Relaxed point defects in SnNa8O6 (R-3)

Each is one defect in a periodic cell, named by the atoms that it adds and removes. Nearby atoms may have rearranged, and its site needn't be the most stable one. Unless it was free, the lattice is the bulk crystal's, which may come from another functional.

One interstitial H atom (HNa48O36Sn6, charge +1), loosely relaxed in r2SCAN:
91
Lattice="3.1265 9.0255 -5.5817 9.3796 1.8051 5.5817 9.3796 -1.8051 -5.5817" pbc="T T T"
Na 10.118 7.361 -9.172
Na 8.075 7.093 -7.558
Na 11.42 5.699 -7.513
Na 14.407 7.043 -7.458
O 10.715 3.679 -6.813
O 7.206 5.143 -6.801
O 13.457 5.13 -6.841
O 10.165 7.44 -6.804
O 16.494 7.442 -6.761
Na 9.375 5.404 -5.711
Na 15.633 5.371 -5.691
Sn 6.258 3.612 -5.582
Sn 12.514 3.623 -5.605
Sn 9.366 9.022 -5.581
Na 9.38 1.846 -5.476
Na 12.499 7.195 -5.461
Na 6.469 6.991 -5.448
Na 18.67 7.23 -5.45
H 5.411 9.009 -5.139
O 8.531 -0.261 -4.376
O 11.568 2.086 -4.394
O 8.052 3.521 -4.371
O 14.303 3.556 -4.386
O 5.46 5.193 -4.352
O 11.68 5.19 -4.384
O 17.925 5.209 -4.375
O 14.648 7.524 -4.361
O 20.89 7.569 -4.379
O 11.153 8.949 -4.375
O 8.44 7.502 -4.332
O 17.397 8.969 -4.349
O 5.083 8.91 -4.247
Na 10.643 0.152 -3.707
Na 7.326 1.515 -3.657
Na 3.929 3.733 -3.655
Na 10.182 3.718 -3.66
Na 16.428 3.737 -3.654
Na 20.024 5.579 -3.652
Na 4.166 6.922 -3.707
Na 10.455 6.925 -3.658
Na 13.266 9.139 -3.667
Na 13.582 1.585 -3.599
Na 7.576 5.527 -3.562
Na 13.771 5.576 -3.642
Na 16.665 6.944 -3.641
Na 7.186 9.141 -3.527
Na 5.203 2.076 -1.974
Na 17.705 2.126 -1.988
Na 5.466 5.312 -1.962
Na 11.709 5.273 -1.956
Na 17.959 5.319 -1.955
Na 11.173 8.853 -1.992
Na 8.585 -0.141 -1.917
Na 14.807 -0.069 -1.939
Na 11.434 2.076 -1.95
Na 1.85 3.434 -1.929
Na 8.117 3.418 -1.921
Na 14.368 3.482 -1.932
Na 8.322 7.467 -1.884
Na 14.535 7.52 -1.913
O 10.726 0.062 -1.252
O 16.899 0.108 -1.318
O 3.968 3.853 -1.261
O 4.388 0.075 -1.158
O 7.2 1.484 -1.228
O 13.448 1.538 -1.197
O 10.209 3.815 -1.208
O 16.472 3.839 -1.222
O 7.59 5.462 -1.202
O 13.837 5.506 -1.21
O 10.35 6.909 -1.226
O 13.276 9.288 -1.152
O 0.956 1.458 -1.112
Sn 18.539 0.011 -0.094
Na 9.393 1.788 -0.135
Na 15.588 1.852 -0.131
Na 3.311 1.993 -0.108
Na 12.456 7.173 -0.145
Sn 12.493 0.007 0.012
Sn 9.384 5.415 0.004
Na 12.502 3.623 0.105
Na 6.252 3.654 0.103
O 5.404 1.621 1.2
O 11.65 1.583 1.221
O 8.431 3.912 1.224
O 14.681 3.896 1.205
O 11.168 5.342 1.229
Na 7.502 1.982 1.877
Na 13.746 1.985 1.918
Na 10.451 3.331 1.9
Na 11.683 1.67 3.602

One interstitial H atom (HNa104O78Sn13, charge -1), relaxed in r2SCAN:
196
Lattice="-3.1265 12.6357 5.5817 12.5061 -3.6102 5.5817 9.3796 9.0255 -5.5817" pbc="T T T"
O 8.421 7.517 -4.366
O 11.168 8.945 -4.381
O 8.544 10.614 -4.371
Na 11.246 8.839 -1.954
Na 8.58 10.712 -1.951
Na 5.457 5.287 -1.943
Na 11.736 5.271 -1.931
Na 8.32 7.494 -1.928
Na 14.58 7.486 -1.936
Na 4.981 8.872 -1.922
Na 11.44 12.913 -1.921
Na 8.098 14.283 -1.939
O 10.711 10.867 -1.287
O 10.187 14.664 -1.254
O 3.95 3.826 -1.214
O 7.593 5.485 -1.219
O 13.869 5.473 -1.222
O 4.089 6.924 -1.214
O 10.35 6.905 -1.236
O 16.602 6.945 -1.203
O 7.086 9.241 -1.211
O 13.343 9.226 -1.223
O 7.214 12.339 -1.212
O 7.576 16.328 -1.226
Na 3.12 1.813 -0.129
Na 6.25 7.209 -0.129
Na 12.517 7.211 -0.13
Na 18.747 7.208 -0.118
Na 9.418 12.636 -0.123
Na 6.253 18.058 -0.128
Sn 3.126 5.415 0.001
Sn 9.388 5.407 -0.008
Sn 15.652 5.429 0.032
Sn 6.26 10.829 0.009
Sn 12.488 10.82 -0.032
Sn 9.377 16.268 -0.033
Na 6.258 3.61 0.127
Na 12.528 3.586 0.116
Na 3.124 9.014 0.128
Na 9.387 9.039 0.115
Na 15.628 9.036 0.131
Na 6.269 14.43 0.136
Na 12.51 14.435 0.186
O 11.6 12.362 1.087
O 11.158 16.265 1.088
O 5.426 1.586 1.221
O 2.162 3.906 1.216
O 8.427 3.897 1.21
O 4.92 5.334 1.212
O 11.172 5.335 1.214
O 2.303 7.005 1.216
O 8.561 7.004 1.196
O 14.8 7.02 1.225
O 5.292 9.316 1.218
O 11.538 9.301 1.202
O 17.788 9.342 1.239
O 8.043 10.744 1.225
O 1.791 10.759 1.212
O 14.271 10.776 1.223
O 5.444 12.411 1.239
O 8.448 14.745 1.222
O 4.932 16.16 1.228
O 8.535 17.851 1.201
O 11.636 1.568 1.288
O 14.667 3.923 1.252
O 17.424 5.379 1.288
Na 3.914 0.124 1.934
Na 1.268 1.959 1.932
Na 7.528 1.959 1.926
Na 13.767 1.965 1.914
Na 4.186 3.331 1.938
Na 10.451 3.338 1.947
Na 16.698 3.333 1.92
Na 0.793 5.546 1.942
Na 7.055 5.534 1.923
Na 13.295 5.544 1.941
Na 19.553 5.531 1.943
Na 4.402 7.368 1.945
Na 10.66 7.374 1.922
Na 7.314 8.739 1.931
Na 19.813 8.749 1.932
Na 1.064 8.751 1.928
Na 13.563 8.763 1.93
Na 3.917 10.947 1.928
Na 16.406 10.978 1.941
Na 7.555 12.792 1.935
Na 13.672 12.84 1.933
Na 10.537 14.227 1.92
Na 13.31 16.25 1.921
Na 7.06 16.367 1.934
Na 4.411 18.206 1.938
Na 10.633 18.213 1.949
Na 7.318 19.579 1.935
Na 16.898 7.407 1.962
Na 10.172 10.943 1.958
Na 4.212 14.152 1.967
H 12.505 14.442 2.793
Na 11.439 -1.526 3.646
Na 14.356 -0.146 3.641
Na 5.47 1.679 3.647
Na 8.317 3.882 3.632
Na 14.572 3.884 3.638
Na 8.614 7.122 3.618
Na -1.089 9.314 3.62
Na 5.191 9.31 3.643
Na 11.455 9.33 3.645
Na 1.856 10.674 3.639
Na 14.371 10.67 3.631
Na -0.794 12.519 3.648
Na 8.305 14.711 3.627
Na 17.46 16.085 3.649
Na 14.841 17.942 3.624
Na 8.096 -0.156 3.652
Na 11.707 1.682 3.66
Na 4.988 5.25 3.663
Na 11.237 5.262 3.654
Na 2.34 7.105 3.673
Na 14.848 7.103 3.652
Na 17.696 9.308 3.658
Na 8.108 10.686 3.65
Na 5.461 12.508 3.651
Na 17.954 12.513 3.659
Na 11.699 12.631 3.664
Na 2.068 14.718 3.659
Na 14.478 14.655 3.663
Na 11.337 16.044 3.654
Na 4.984 16.079 3.652
O 4.091 3.295 4.328
O 7.122 5.649 4.292
O 4.482 7.308 4.329
O 10.733 7.313 4.344
O 0.929 8.754 4.296
O 10.196 0.213 4.386
O 7.592 1.886 4.367
O 13.84 1.887 4.37
O 10.338 3.322 4.373
O 13.339 5.634 4.362
O 16.972 7.305 4.385
O 7.226 8.742 4.356
O 13.475 8.731 4.359
O 3.95 11.046 4.368
O 16.473 11.031 4.384
O 10.209 11.078 4.361
O 1.334 12.709 4.372
O 7.567 12.708 4.379
O 4.095 14.141 4.388
O 16.566 14.136 4.365
O 7.08 16.457 4.359
O 13.852 12.618 4.496
O 10.248 14.189 4.496
O 13.413 16.521 4.494
Na 12.497 14.453 5.396
Na 6.239 3.64 5.468
Na 12.513 3.615 5.456
Sn 6.275 7.207 5.547
Na 3.112 8.993 5.466
Na 9.384 9.029 5.453
Na 15.633 9.04 5.472
Na 6.275 14.431 5.473
Sn 9.373 1.812 5.591
Sn 12.51 7.228 5.574
Sn 3.123 12.628 5.59
Sn 9.355 12.645 5.614
Sn 15.634 12.613 5.617
Na 12.502 0.003 5.714
Na 9.363 5.413 5.695
Na 0.003 10.826 5.696
Na 6.243 10.822 5.713
Na 12.518 10.861 5.7
Na 15.594 16.241 5.703
O 5.382 5.667 6.668
O 11.165 1.73 6.803
O 8.554 3.399 6.808
O 11.542 5.713 6.779
O 8.064 7.144 6.784
O 5.42 8.775 6.801
O 11.682 8.808 6.797
O 2.156 11.126 6.805
O 8.403 11.111 6.806
O 4.9 12.54 6.819
O 11.148 12.546 6.834
O 14.825 14.217 6.838
O 14.702 11.101 6.87
Na 10.651 3.773 7.516
Na 7.323 5.143 7.542
Na 10.171 7.343 7.51
Na 7.518 9.166 7.509
Na 13.774 9.181 7.532
Na 4.176 10.522 7.515
Na 10.438 10.545 7.518
Na 7.02 12.732 7.549
Na 13.292 12.75 7.492
O 10.19 7.445 9.927
O 7.588 9.108 9.94
O 10.337 10.54 9.944
Sn 9.373 9.026 11.156

One interstitial H atom (HNa104O78Sn13, atomic moments summing to 0.7 μB), relaxed in r2SCAN:
196
Lattice="-3.1265 12.6357 5.5817 12.5061 -3.6102 5.5817 9.3796 9.0255 -5.5817" pbc="T T T"
O 8.419 7.514 -4.367
O 11.167 8.951 -4.368
O 8.549 10.611 -4.365
Na 5.461 5.292 -1.941
Na 11.721 5.293 -1.93
Na 8.317 7.496 -1.935
Na 14.577 7.501 -1.942
Na 4.979 8.865 -1.928
Na 11.234 8.864 -1.949
Na 8.584 10.71 -1.938
Na 11.441 12.916 -1.925
Na 8.102 14.281 -1.942
O 3.952 3.829 -1.221
O 7.592 5.489 -1.219
O 13.857 5.493 -1.222
O 4.087 6.922 -1.22
O 10.343 6.923 -1.223
O 16.596 6.932 -1.213
O 7.081 9.241 -1.216
O 13.336 9.238 -1.226
O 10.717 10.896 -1.233
O 7.213 12.341 -1.216
O 10.196 14.66 -1.221
O 7.585 16.324 -1.226
Na 3.123 1.812 -0.13
Na 6.251 7.211 -0.127
Na 12.512 7.223 -0.132
Na 18.758 7.216 -0.126
Na 9.382 12.634 -0.121
Na 6.257 18.053 -0.131
Sn 3.126 5.414 0
Sn 9.382 5.414 -0.002
Sn 15.636 5.431 0.014
Sn 6.254 10.829 0.002
Sn 12.504 10.815 -0.013
Sn 9.367 16.253 -0.015
Na 6.258 3.612 0.127
Na 12.51 3.604 0.121
Na 3.124 9.017 0.126
Na 9.381 9.024 0.121
Na 15.63 9.034 0.129
Na 6.257 14.431 0.128
Na 12.508 14.428 0.165
O 5.427 1.588 1.218
O 11.668 1.58 1.235
O 2.163 3.907 1.22
O 8.423 3.905 1.218
O 14.67 3.915 1.22
O 4.916 5.334 1.219
O 11.174 5.336 1.213
O 17.42 5.348 1.235
O 2.302 7.002 1.22
O 8.556 7.001 1.214
O 14.808 7.011 1.224
O 5.29 9.317 1.216
O 11.545 9.311 1.212
O 17.795 9.326 1.222
O 1.789 10.754 1.217
O 8.04 10.752 1.22
O 14.284 10.753 1.222
O 5.43 12.414 1.225
O 11.641 12.39 1.174
O 8.424 14.744 1.221
O 14.713 14.714 1.171
O 4.922 16.164 1.225
O 11.164 16.213 1.17
O 8.545 17.84 1.21
Na 3.918 0.125 1.932
Na 1.269 1.964 1.935
Na 7.526 1.962 1.933
Na 13.779 1.967 1.922
Na 4.186 3.329 1.938
Na 10.448 3.335 1.938
Na 16.694 3.328 1.925
Na 0.79 5.542 1.937
Na 7.045 5.535 1.935
Na 13.297 5.542 1.941
Na 19.551 5.533 1.938
Na 4.401 7.371 1.941
Na 10.658 7.372 1.933
Na 16.912 7.387 1.944
Na 1.069 8.746 1.932
Na 7.313 8.744 1.928
Na 13.566 8.745 1.942
Na 19.819 8.748 1.935
Na 3.916 10.946 1.934
Na 10.165 10.936 1.947
Na 16.419 10.956 1.935
Na 7.532 12.795 1.937
Na 13.746 12.794 1.936
Na 4.198 14.155 1.948
Na 10.465 14.188 1.93
Na 13.306 16.335 1.926
Na 7.043 16.373 1.938
Na 4.403 18.207 1.938
Na 10.641 18.221 1.939
Na 7.316 19.581 1.936
H 12.506 14.441 2.787
Na 11.441 -1.528 3.646
Na 8.098 -0.154 3.648
Na 14.358 -0.152 3.643
Na 5.466 1.687 3.642
Na 11.718 1.68 3.648
Na 8.32 3.886 3.64
Na 14.57 3.888 3.641
Na 11.237 5.257 3.645
Na 8.6 7.102 3.631
Na -1.069 9.306 3.634
Na 5.19 9.307 3.639
Na 11.45 9.31 3.649
Na 17.694 9.302 3.649
Na 1.849 10.674 3.643
Na 8.102 10.68 3.641
Na 14.373 10.66 3.639
Na -0.791 12.519 3.644
Na 5.459 12.509 3.646
Na 17.969 12.504 3.642
Na 2.068 14.726 3.647
Na 8.302 14.716 3.638
Na 11.265 16.086 3.646
Na 17.486 16.086 3.645
Na 14.844 17.941 3.635
Na 4.981 5.253 3.657
Na 2.337 7.095 3.66
Na 14.847 7.102 3.652
Na 11.705 12.547 3.656
Na 14.547 14.693 3.651
Na 4.984 16.084 3.651
O 7.093 5.638 4.345
O 0.951 8.733 4.346
O 10.202 0.216 4.366
O 7.589 1.886 4.365
O 13.845 1.885 4.362
O 4.087 3.307 4.363
O 10.343 3.315 4.363
O 13.336 5.634 4.362
O 4.474 7.301 4.359
O 10.724 7.301 4.358
O 16.972 7.298 4.368
O 7.22 8.734 4.354
O 13.471 8.73 4.364
O 3.951 11.044 4.365
O 16.467 11.04 4.371
O 10.202 11.059 4.361
O 1.339 12.716 4.362
O 7.581 12.711 4.371
O 13.849 12.666 4.409
O 4.091 14.144 4.368
O 16.59 14.135 4.359
O 10.299 14.166 4.409
O 7.081 16.463 4.362
O 13.37 16.488 4.408
Na 12.502 14.45 5.413
Na 6.253 3.617 5.463
Na 12.513 3.614 5.454
Na 3.124 9.015 5.457
Na 9.381 9.026 5.452
Na 15.635 9.026 5.464
Na 6.252 14.441 5.463
Sn 9.379 1.806 5.582
Sn 6.269 7.225 5.565
Sn 12.509 7.221 5.58
Sn 3.125 12.635 5.581
Sn 9.364 12.63 5.596
Sn 15.646 12.626 5.595
Na 12.503 0 5.711
Na 9.385 5.412 5.699
Na -0.002 10.837 5.703
Na 6.245 10.826 5.709
Na 12.512 10.841 5.704
Na 15.628 16.245 5.704
O 11.167 1.728 6.799
O 8.554 3.393 6.8
O 11.548 5.71 6.795
O 8.051 7.145 6.791
O 5.429 8.796 6.8
O 11.68 8.811 6.795
O 2.163 11.127 6.799
O 8.41 11.121 6.806
O 14.684 11.121 6.817
O 4.91 12.553 6.804
O 11.16 12.555 6.801
O 14.815 14.22 6.801
Na 10.653 3.768 7.514
Na 7.331 5.139 7.524
Na 10.175 7.343 7.512
Na 7.527 9.177 7.518
Na 13.779 9.185 7.517
Na 4.184 10.544 7.515
Na 10.441 10.55 7.519
Na 7.033 12.752 7.529
Na 13.295 12.759 7.507
O 10.206 7.44 9.938
O 7.591 9.101 9.942
O 10.338 10.538 9.944
Sn 9.379 9.026 11.161
